Relaxed structures from a DFT study of interstitial H in amorphous In-Ga-Zn oxide (In:Ga:Zn = 1:3:2)

They can include metastable forms and reference structures, such as a clean host or a free molecule. Learned potentials proposed many of the starting structures, and made any amorphous part.

A periodic cell (Ga36HIn12O96Zn24, charge -1), relaxed in r2SCAN:
169
Lattice="12.8171 0 0 0 12.8171 0 0 0 12.8171" pbc="T T T"
Ga 3.201 10.215 0.074
O 4.917 9.549 0.365
O 2.764 11.969 0.391
O 12.532 10.736 0.466
Ga 2.848 5.092 0.709
Ga 12.726 5.161 0.665
O 11.695 6.712 0.674
O 6.3 7.142 0.826
O 12.597 3.273 0.891
Zn 4.432 7.692 0.861
Ga 9.748 0.649 0.961
O 5.998 12.335 1.059
In 0.268 8.813 1.176
Ga 9.356 9.085 1.194
Ga 4.366 2.796 1.323
Zn 6.196 10.381 1.506
O 2.376 9.432 1.579
O 8.307 1.401 1.742
Zn 7.699 3.412 1.662
O 1.378 5.514 1.682
O 8.943 7.326 1.714
Ga 12.513 12.132 1.729
O 4.207 4.573 1.839
O 8.08 10.114 2.007
Zn 2.691 0.102 2.057
O 11.013 9.107 2.064
Ga 6.665 0.768 2.202
O 10.775 12.64 2.286
O 6.037 2.55 2.419
Ga 7.234 7.07 2.394
O 0.754 0.664 2.51
O 3.425 1.782 2.529
Ga 0.101 2.382 2.496
In 10.844 6.954 2.626
O 3.882 7.124 2.61
O 11.631 5.041 2.765
O 8.803 4.354 2.96
O 0.453 7.77 2.979
O 6.469 5.535 3.136
O 5 10.437 3.111
O 11.178 2.253 3.222
Ga 3.171 10.137 3.192
O 0.081 11.028 3.269
Ga 2.253 7.482 3.405
Zn 0.623 5.195 3.517
Ga 4.539 5.557 3.485
Ga 10.464 3.9 3.555
O 2.719 11.843 3.692
O 0.943 3.298 3.806
O 6.006 0.421 3.882
O 7.237 8.206 3.869
Ga 8.212 9.78 3.864
Ga 10.878 0.574 4.005
In 11.57 9.628 4.109
O 2.37 5.802 4.274
Ga 5.697 2.219 4.411
In 2.725 2.537 4.408
Ga 7.622 4.753 4.366
O 10.602 7.71 4.489
O 2.657 8.939 4.464
Ga 5.551 11.518 4.493
Ga 1.002 12.15 4.538
O 4.465 3.693 4.563
O 9.743 10.49 4.645
O 7.261 11.015 4.794
O 9.393 0.736 5.043
O 7.247 3.054 5.042
O 12.181 0.106 5.187
O 4.858 6.272 5.225
O 10.134 4.098 5.349
O 1.895 0.949 5.383
O 12.784 5.617 5.532
Zn 6.383 7.462 5.456
O 7.673 5.903 5.763
Zn 11.864 7.372 5.889
O 12.553 9.189 5.928
O 4.776 1.435 6.028
Ga 1.76 5.72 6.005
In 8.763 11.841 6.04
O 4.772 11.27 6.125
In 9.002 2.458 6.162
Zn 1.815 9.267 6.203
O 1.45 11.252 6.199
In 3.206 12.558 6.454
In 4.677 4.763 6.575
Zn 12.805 1.072 6.807
O 2.576 4.223 6.754
In 11.627 4.493 6.827
O 1.869 7.274 6.863
Zn 8.988 5.896 7.057
O 6.278 8.421 7.12
O 7.782 1.127 7.287
O 11.391 2.422 7.285
Zn 12.463 10.62 7.314
Ga 5.965 1.737 7.378
O 10.776 6.569 7.413
Zn 5.785 10.263 7.487
O 7.635 10.954 7.56
O 5.909 3.571 7.683
O 10.377 11.288 7.668
O 9.198 3.743 7.857
O 1.467 1.708 8.012
O 2.855 9.273 8.127
O 4.443 6.24 8.249
Ga 1.723 3.487 8.293
Ga 2.931 7.462 8.321
O 0.189 4.531 8.416
O 12.678 12.484 8.35
O 3.139 12.262 8.534
Ga 8.996 10.358 8.58
In 6.299 7.171 8.696
O 12.366 9.115 8.711
Zn 7.387 4.038 8.809
O 7.967 5.915 8.789
Ga 11.064 7.867 8.812
Ga 10.471 2.769 8.891
O 5.83 1.043 9.062
Ga 1.526 0.206 9.205
O 9.357 8.684 9.184
Ga 11 12.288 9.201
O 5.092 10.533 9.401
In 7.925 0.776 9.455
O 10.108 1.084 9.481
Ga 3.111 10.409 9.532
Zn 4.798 12.448 9.595
O 2.764 3.736 9.79
O 2.441 6.689 9.886
O 8.891 11.65 9.924
Zn 9.501 5.687 10.009
Zn 3.897 5.307 10.093
O 7.765 2.779 10.24
O 11.266 6.655 10.184
O 10.472 3.982 10.318
Zn 12.439 4.814 10.28
O 1.537 11.269 10.271
Zn 0.25 9.798 10.379
O 6.37 7.771 10.638
O 11.563 11.168 10.559
O 2.135 0.999 10.798
O 5.632 4.91 10.803
O 0.153 2.88 10.948
Zn 8.327 8.525 10.947
Ga 2.029 2.792 11.212
Zn 5.454 9.445 11.175
O 3.353 9.519 11.18
H 4.488 12.404 11.332
O 7.223 0.263 11.456
Zn 6.239 3.188 11.453
O 8.857 6.708 11.544
Ga 1.696 7.042 11.504
Zn 9.107 3.203 11.649
Ga 8.166 11.53 11.638
O 0.677 5.472 11.784
O 7.334 9.968 11.82
O 0.64 8.503 11.882
In 6.905 6.066 12.015
Zn 10.766 7.295 11.957
Zn 1.351 12.432 11.96
Ga 11.022 10.849 12.233
Ga 5.561 0.292 12.269
Ga 12.091 2.091 12.329
O 10.07 9.194 12.282
O 3.218 6.604 12.528
O 10.262 1.996 12.609
O 5.247 2.056 12.64
O 7.677 4.107 12.688
O 12.574 0.392 12.807
O 2.846 3.383 12.763
O 9.589 11.898 12.772

A periodic cell (Ga36HIn12O96Zn24, charge -1), relaxed in HSE06:
169
Lattice="12.8171 0 0 0 12.8171 0 0 0 12.8171" pbc="T T T"
Ga 3.227 10.227 0.069
O 4.929 9.544 0.365
O 2.766 11.969 0.369
O 12.518 10.749 0.478
Ga 12.73 5.142 0.647
Ga 2.848 5.086 0.716
O 11.643 6.63 0.661
O 6.307 7.124 0.833
O 12.567 3.268 0.9
Zn 4.442 7.689 0.872
Ga 9.734 0.645 0.958
O 6.006 12.349 1.057
In 0.302 8.859 1.181
Ga 9.372 9.071 1.203
Ga 4.377 2.797 1.317
Zn 6.196 10.398 1.506
O 2.397 9.451 1.571
O 8.299 1.395 1.739
Zn 7.704 3.411 1.665
O 1.369 5.471 1.679
O 8.953 7.326 1.74
Ga 12.496 12.145 1.735
O 4.199 4.562 1.85
Zn 2.669 0.091 2.039
O 8.087 10.097 1.998
O 11.036 9.09 2.051
Ga 6.655 0.781 2.206
O 10.767 12.663 2.293
O 6.036 2.556 2.426
Ga 7.242 7.066 2.398
O 0.741 0.673 2.498
O 3.426 1.766 2.488
Ga 0.085 2.386 2.499
In 10.871 6.948 2.608
O 3.886 7.111 2.618
O 11.631 5.044 2.817
O 0.483 7.766 2.928
O 8.804 4.335 2.977
O 6.476 5.533 3.138
O 5.003 10.45 3.114
O 11.178 2.263 3.246
Ga 3.182 10.135 3.191
O 0.051 11.041 3.279
Ga 2.262 7.477 3.407
Zn 0.634 5.176 3.52
Ga 4.552 5.548 3.482
Ga 10.461 3.906 3.58
O 2.696 11.828 3.664
O 0.96 3.282 3.796
Ga 8.199 9.775 3.85
O 5.987 0.43 3.875
O 7.222 8.211 3.863
Ga 10.886 0.588 4.015
In 11.567 9.62 4.102
In 2.73 2.496 4.348
O 2.355 5.814 4.288
Ga 5.7 2.213 4.438
Ga 7.62 4.745 4.368
O 10.638 7.708 4.46
O 2.659 8.937 4.453
Ga 5.561 11.528 4.49
Ga 1.007 12.144 4.545
O 4.444 3.658 4.573
O 9.737 10.455 4.639
O 7.28 11.05 4.753
O 9.419 0.725 5.083
O 7.249 3.054 5.053
O 12.202 0.132 5.183
O 4.874 6.228 5.226
O 1.945 0.93 5.363
O 10.134 4.076 5.372
Zn 6.388 7.443 5.459
O 12.78 5.607 5.558
O 7.707 5.916 5.735
Zn 11.857 7.369 5.889
O 12.55 9.192 5.918
O 4.809 1.414 6.048
Ga 1.749 5.727 6.015
In 8.79 11.809 6.017
O 4.775 11.267 6.11
In 8.997 2.454 6.173
Zn 1.818 9.264 6.197
O 1.458 11.252 6.198
In 3.218 12.548 6.454
In 4.646 4.746 6.581
Zn 12.776 1.073 6.828
O 2.569 4.255 6.788
In 11.621 4.494 6.837
O 1.875 7.278 6.869
Zn 8.982 5.886 7.065
O 6.262 8.402 7.126
O 7.786 1.161 7.32
O 11.382 2.437 7.304
Zn 12.455 10.611 7.316
Ga 5.972 1.747 7.4
O 10.772 6.575 7.416
Zn 5.793 10.255 7.478
O 7.661 10.924 7.514
O 5.895 3.581 7.681
O 10.386 11.291 7.669
O 9.196 3.749 7.859
O 1.453 1.714 8.002
O 2.855 9.269 8.137
Ga 1.71 3.487 8.296
O 4.437 6.241 8.251
Ga 2.927 7.463 8.329
O 0.175 4.524 8.421
O 12.671 12.489 8.363
O 3.136 12.276 8.525
Ga 9.003 10.367 8.57
In 6.285 7.162 8.697
O 12.359 9.112 8.716
Zn 7.385 4.035 8.799
O 7.95 5.916 8.785
Ga 11.057 7.87 8.813
Ga 10.456 2.774 8.899
O 5.841 1.052 9.079
Ga 1.525 0.212 9.193
O 9.359 8.697 9.177
Ga 10.996 12.29 9.207
O 5.088 10.554 9.382
In 7.929 0.799 9.466
O 10.108 1.087 9.484
Ga 3.116 10.417 9.524
Zn 4.79 12.466 9.591
O 2.75 3.735 9.789
O 2.456 6.711 9.906
O 8.88 11.664 9.901
Zn 9.493 5.695 10.005
Zn 3.892 5.3 10.084
O 7.771 2.791 10.244
O 11.25 6.663 10.183
O 10.463 3.987 10.318
Zn 12.429 4.815 10.281
O 1.539 11.27 10.255
Zn 0.248 9.804 10.378
O 6.365 7.772 10.624
O 11.547 11.164 10.565
O 2.12 1.008 10.783
O 5.623 4.926 10.824
Zn 8.318 8.524 10.931
O 0.15 2.885 10.972
Ga 2.023 2.796 11.213
O 3.374 9.55 11.175
Zn 5.459 9.455 11.158
H 4.492 12.41 11.348
O 7.234 0.266 11.454
Zn 6.249 3.208 11.46
O 8.836 6.711 11.537
Ga 1.696 7.04 11.518
Ga 8.175 11.535 11.62
Zn 9.11 3.212 11.66
O 0.676 5.477 11.778
O 7.337 9.982 11.781
O 0.647 8.504 11.903
Zn 1.353 12.439 11.946
In 6.9 6.074 12.014
Zn 10.746 7.285 11.963
Ga 11.016 10.843 12.239
Ga 5.579 0.306 12.269
Ga 12.084 2.084 12.337
O 10.068 9.192 12.292
O 10.257 1.985 12.609
O 5.259 2.064 12.64
O 3.202 6.608 12.557
O 7.681 4.121 12.693
O 12.574 0.39 12.803
O 2.854 3.39 12.752
O 9.586 11.897 12.767

A periodic cell (Ga36HIn12O96Zn24, charge -1), relaxed in r2SCAN:
169
Lattice="12.8171 0 0 0 12.8171 0 0 0 12.8171" pbc="T T T"
Ga 3.063 10.107 0.096
O 4.824 9.54 0.273
O 2.688 11.877 0.376
O 12.543 10.772 0.474
Ga 12.749 5.21 0.623
Ga 2.816 5.084 0.672
O 11.609 6.652 0.696
O 6.296 7.175 0.801
Zn 4.424 7.641 0.831
O 12.608 3.322 0.896
Ga 9.783 0.7 0.956
O 5.969 12.352 1.025
In 0.17 8.828 1.215
Ga 9.301 9.104 1.156
Ga 4.377 2.816 1.341
Zn 6.18 10.381 1.402
Zn 7.718 3.432 1.649
O 2.307 9.355 1.631
O 8.315 1.439 1.695
O 1.382 5.562 1.679
O 8.886 7.357 1.704
Ga 12.514 12.162 1.734
O 4.15 4.574 1.86
Zn 2.685 0.075 2.01
O 8.042 10.131 2.041
Ga 6.675 0.799 2.129
O 10.956 9.123 2.059
O 10.778 12.667 2.289
O 6.053 2.568 2.44
Ga 7.191 7.072 2.389
O 0.766 0.688 2.5
O 3.471 1.725 2.51
Ga 0.104 2.408 2.486
In 10.764 6.938 2.61
O 3.899 7.15 2.606
O 11.622 5.067 2.844
O 8.809 4.365 2.967
O 0.403 7.765 2.998
O 4.978 10.432 3.001
O 6.437 5.534 3.136
O 11.189 2.269 3.227
Ga 3.155 10.117 3.197
Ga 2.226 7.489 3.331
O 0.045 11.041 3.275
Zn 0.624 5.202 3.509
Ga 4.483 5.557 3.496
Ga 10.464 3.909 3.587
O 2.705 11.829 3.659
O 6.122 0.394 3.836
O 0.977 3.304 3.789
O 7.209 8.185 3.875
Ga 8.169 9.763 3.882
Ga 10.891 0.591 4.006
In 11.509 9.646 4.103
O 2.389 5.812 4.236
Ga 7.595 4.724 4.347
Ga 5.72 2.189 4.401
In 2.739 2.49 4.373
O 2.654 8.908 4.449
Ga 5.525 11.542 4.35
O 10.532 7.736 4.465
Ga 0.997 12.139 4.537
O 4.465 3.646 4.579
O 9.68 10.532 4.641
O 7.144 10.871 4.946
O 9.391 0.745 5.019
O 7.258 3.029 5.039
O 12.188 0.121 5.195
O 4.835 6.23 5.245
O 1.907 0.922 5.38
O 10.151 4.093 5.382
Zn 6.402 7.347 5.429
O 0.004 5.634 5.533
O 7.67 5.828 5.776
Zn 11.831 7.352 5.814
O 12.51 9.179 5.906
O 4.7 11.191 5.949
O 4.831 1.348 5.981
Ga 1.806 5.755 5.977
In 8.754 11.884 6.057
In 9.009 2.455 6.167
Zn 1.787 9.235 6.166
O 1.446 11.208 6.178
In 3.215 12.515 6.441
In 4.7 4.722 6.601
Zn 0.005 1.106 6.8
O 2.597 4.268 6.771
In 11.672 4.502 6.83
O 1.925 7.311 6.838
Zn 6.071 10.178 6.82
Zn 8.988 5.812 7.079
O 6.394 8.347 7.069
O 7.813 1.075 7.266
O 11.392 2.437 7.3
Zn 12.496 10.622 7.296
Ga 5.981 1.665 7.363
O 10.773 6.557 7.364
O 7.644 10.975 7.593
O 5.908 3.496 7.695
O 10.369 11.323 7.673
O 9.161 3.715 7.868
O 1.444 1.758 8.014
O 2.924 9.259 8.226
Ga 1.747 3.525 8.302
O 4.492 6.244 8.265
Ga 2.969 7.446 8.317
O 12.711 12.486 8.325
O 0.218 4.57 8.418
O 3.144 12.328 8.479
Ga 9.02 10.367 8.597
In 6.334 7.182 8.715
Ga 11.088 7.86 8.738
O 12.366 9.142 8.693
Zn 7.37 4.024 8.829
O 7.979 5.895 8.816
Ga 10.459 2.777 8.898
O 5.845 0.904 9.011
Ga 1.562 0.217 9.167
O 9.396 8.688 9.167
Ga 11.042 12.323 9.172
In 7.914 0.738 9.465
O 10.095 1.075 9.472
Zn 4.695 12.424 9.627
O 2.806 3.737 9.796
Ga 3.014 10.186 9.783
O 2.409 6.675 9.863
O 4.81 10.564 10.024
O 8.84 11.605 9.966
Zn 9.537 5.712 10.053
O 11.306 6.651 10.105
Zn 3.885 5.348 10.163
O 7.742 2.749 10.254
O 10.481 3.986 10.313
Zn 12.512 4.892 10.282
O 1.54 11.256 10.283
Zn 0.184 9.817 10.392
O 6.497 7.838 10.631
O 11.564 11.23 10.562
O 2.089 1 10.791
O 5.659 4.981 10.816
O 0.171 2.95 10.96
Zn 8.483 8.536 10.987
Ga 2.039 2.797 11.199
Zn 5.669 9.458 11.316
O 2.741 9.113 11.369
H 4.315 12.717 11.374
O 7.184 0.232 11.455
Zn 6.253 3.26 11.475
Ga 1.77 7.268 11.485
Zn 9.115 3.231 11.631
O 8.949 6.73 11.578
Ga 8.164 11.542 11.694
O 0.732 5.587 11.786
Zn 11.108 7.45 11.862
O 0.25 8.405 11.873
Zn 1.306 12.438 11.949
In 6.998 6.113 12.008
O 7.469 9.93 12.051
Ga 5.522 0.352 12.248
Ga 11.032 10.9 12.24
Ga 12.105 2.146 12.326
O 10.122 9.229 12.276
O 3.242 6.575 12.493
O 10.279 2.043 12.603
O 5.327 2.125 12.696
O 7.709 4.147 12.687
O 12.554 0.434 12.806
O 2.845 3.362 12.764
O 9.605 11.946 12.784

A periodic cell (Ga36HIn12O96Zn24, charge -1), relaxed in HSE06:
169
Lattice="12.8171 0 0 0 12.8171 0 0 0 12.8171" pbc="T T T"
Ga 3.097 10.123 0.09
O 4.842 9.535 0.272
O 2.697 11.882 0.353
O 12.53 10.806 0.469
Ga 12.754 5.175 0.598
O 11.469 6.454 0.643
Ga 2.817 5.079 0.681
O 6.305 7.156 0.803
Zn 4.439 7.64 0.84
Ga 9.768 0.7 0.946
O 12.597 3.302 0.915
O 5.978 12.366 1.019
In 0.232 8.928 1.238
Ga 9.319 9.084 1.157
Ga 4.385 2.817 1.347
Zn 6.187 10.398 1.398
Zn 7.726 3.435 1.649
O 2.343 9.386 1.629
O 8.306 1.437 1.685
O 1.367 5.514 1.674
O 8.898 7.361 1.73
Ga 12.496 12.189 1.731
O 4.141 4.564 1.876
Zn 2.671 0.064 1.998
O 10.992 9.097 2.027
O 8.057 10.116 2.025
Ga 6.667 0.814 2.127
O 10.771 12.697 2.289
Ga 7.203 7.065 2.388
O 0.758 0.689 2.501
O 3.478 1.707 2.486
Ga 0.097 2.409 2.504
O 6.054 2.575 2.455
In 10.806 6.922 2.566
O 3.902 7.135 2.61
O 11.634 5.071 2.92
O 0.434 7.76 2.926
O 8.812 4.344 2.984
O 4.99 10.451 3.002
O 6.447 5.531 3.135
Ga 3.178 10.117 3.201
O 11.195 2.281 3.263
Ga 2.235 7.479 3.325
O 0.018 11.04 3.265
Zn 0.647 5.171 3.516
Ga 4.498 5.55 3.494
Ga 10.464 3.917 3.618
O 2.683 11.813 3.638
O 6.126 0.401 3.83
O 1.002 3.279 3.796
O 7.191 8.19 3.863
Ga 8.16 9.754 3.864
Ga 10.894 0.603 4.014
In 11.498 9.635 4.087
In 2.751 2.441 4.34
Ga 7.598 4.719 4.347
O 2.376 5.829 4.253
Ga 5.543 11.555 4.35
Ga 5.729 2.186 4.419
O 10.56 7.731 4.411
O 2.654 8.902 4.43
Ga 0.995 12.127 4.534
O 4.447 3.612 4.592
O 9.676 10.508 4.624
O 7.158 10.879 4.927
O 9.41 0.734 5.054
O 7.26 3.033 5.051
O 12.201 0.131 5.186
O 4.856 6.187 5.242
O 1.942 0.892 5.368
O 10.148 4.075 5.41
Zn 6.411 7.331 5.426
O 0.004 5.634 5.565
O 7.708 5.846 5.746
Zn 11.798 7.341 5.803
O 12.491 9.173 5.889
O 4.707 11.187 5.933
O 4.857 1.322 5.983
Ga 1.797 5.775 5.993
In 8.778 11.856 6.036
Zn 1.765 9.219 6.134
In 8.997 2.451 6.179
O 1.442 11.192 6.17
In 3.219 12.487 6.435
In 4.673 4.705 6.605
Zn 12.791 1.11 6.811
O 2.59 4.306 6.802
In 11.671 4.505 6.841
O 1.944 7.33 6.849
Zn 6.085 10.168 6.8
Zn 8.98 5.785 7.091
O 6.37 8.334 7.066
O 7.812 1.092 7.284
O 11.382 2.457 7.319
Zn 12.485 10.611 7.293
Ga 5.982 1.664 7.37
O 10.764 6.56 7.368
O 7.674 10.952 7.551
O 5.89 3.495 7.691
O 10.381 11.323 7.672
O 9.143 3.712 7.87
O 1.419 1.776 8.001
Ga 1.732 3.533 8.305
O 4.495 6.243 8.264
Ga 2.981 7.454 8.33
O 2.973 9.259 8.261
O 12.704 12.493 8.333
O 0.206 4.571 8.425
O 3.134 12.369 8.461
Ga 9.031 10.376 8.589
In 6.329 7.176 8.706
Ga 11.081 7.861 8.74
O 12.365 9.135 8.697
Zn 7.354 4.019 8.83
O 7.962 5.892 8.813
Ga 10.437 2.783 8.904
O 5.853 0.894 9.008
Ga 1.553 0.236 9.148
O 9.399 8.701 9.157
Ga 11.037 12.329 9.174
In 7.91 0.756 9.467
O 10.09 1.077 9.467
Zn 4.648 12.474 9.648
O 2.793 3.734 9.794
Ga 3.011 10.178 9.813
O 2.43 6.696 9.882
O 8.828 11.622 9.943
Zn 3.885 5.337 10.143
Zn 9.531 5.727 10.062
O 11.295 6.667 10.112
O 4.773 10.624 10.097
O 7.746 2.753 10.258
O 10.471 3.994 10.307
Zn 12.502 4.901 10.285
O 1.537 11.254 10.272
Zn 0.179 9.82 10.394
O 6.474 7.843 10.607
O 11.545 11.224 10.56
O 2.072 1.011 10.772
O 5.655 4.985 10.825
O 0.171 2.965 10.991
Zn 8.48 8.532 10.974
Ga 2.034 2.804 11.202
Zn 5.68 9.467 11.303
O 7.183 0.23 11.447
O 2.719 9.118 11.392
H 4.288 12.798 11.398
Zn 6.267 3.274 11.488
Ga 1.777 7.264 11.507
Zn 9.121 3.247 11.64
O 8.905 6.733 11.566
Ga 8.17 11.549 11.674
O 0.74 5.596 11.779
Zn 11.149 7.452 11.885
O 0.252 8.4 11.931
Zn 1.311 12.444 11.933
In 6.981 6.119 11.998
O 7.48 9.939 12.014
Ga 5.534 0.372 12.25
Ga 11.019 10.893 12.237
Ga 12.102 2.143 12.339
O 10.124 9.223 12.279
O 3.232 6.582 12.528
O 10.278 2.036 12.601
O 5.35 2.139 12.715
O 7.713 4.16 12.69
O 12.566 0.441 12.807
O 2.858 3.369 12.755
O 9.602 11.949 12.774
